Relaxed structures from a DFT study of a 3-layer stack of MoS2 in AbA CaC AcA stacking; sites lettered from the bottom, anions in capitals

They can include metastable forms, forms that only their symmetry keeps from distorting, and reference structures, such as a clean host or a free molecule. Many lattices were held, and may come from another functional.

A free-standing sheet (3 Mo and 6 S atoms), relaxed in r2SCAN+rVV10:
9
Lattice="2.7463 -1.5856 0 2.7463 1.5856 0 0 0 30" pbc="T T F"
S 0 0 7.217
Mo 1.831 0 8.776
S 0 0 10.334
S 3.662 0 13.435
Mo 0 0 14.993
S 3.662 0 16.552
S 0 0 19.672
Mo 3.662 0 21.232
S 0 0 22.79

A free-standing sheet (3 Mo and 6 S atoms), relaxed in rev-vdW-DF2:
9
Lattice="2.7394 -1.5816 0 2.7394 1.5816 0 0 0 30" pbc="T T F"
S 0 0 7.257
Mo 1.826 0 8.829
S 0 0 10.4
S 3.653 0 13.42
Mo 0 0 14.992
S 3.653 0 16.564
S 0 0 19.607
Mo 3.653 0 21.18
S 0 0 22.751

A free-standing sheet (3 Mo and 6 S atoms), relaxed in optB86b-vdW:
9
Lattice="2.7376 -1.5805 0 2.7376 1.5805 0 0 0 30" pbc="T T F"
S 0 0 7.237
Mo 1.825 0 8.809
S 0 0 10.381
S 3.65 0 13.42
Mo 0 0 14.993
S 3.65 0 16.566
S 0 0 19.625
Mo 3.65 0 21.198
S 0 0 22.77

A free-standing sheet (3 Mo and 6 S atoms), relaxed in LDA:
9
Lattice="2.7023 -1.5602 0 2.7023 1.5602 0 0 0 30" pbc="T T F"
S 0 0 7.419
Mo 1.802 0 8.977
S 0 0 10.534
S 3.603 0 13.43
Mo 0 0 14.988
S 3.603 0 16.547
S 0 0 19.476
Mo 3.603 0 21.036
S 0 0 22.592
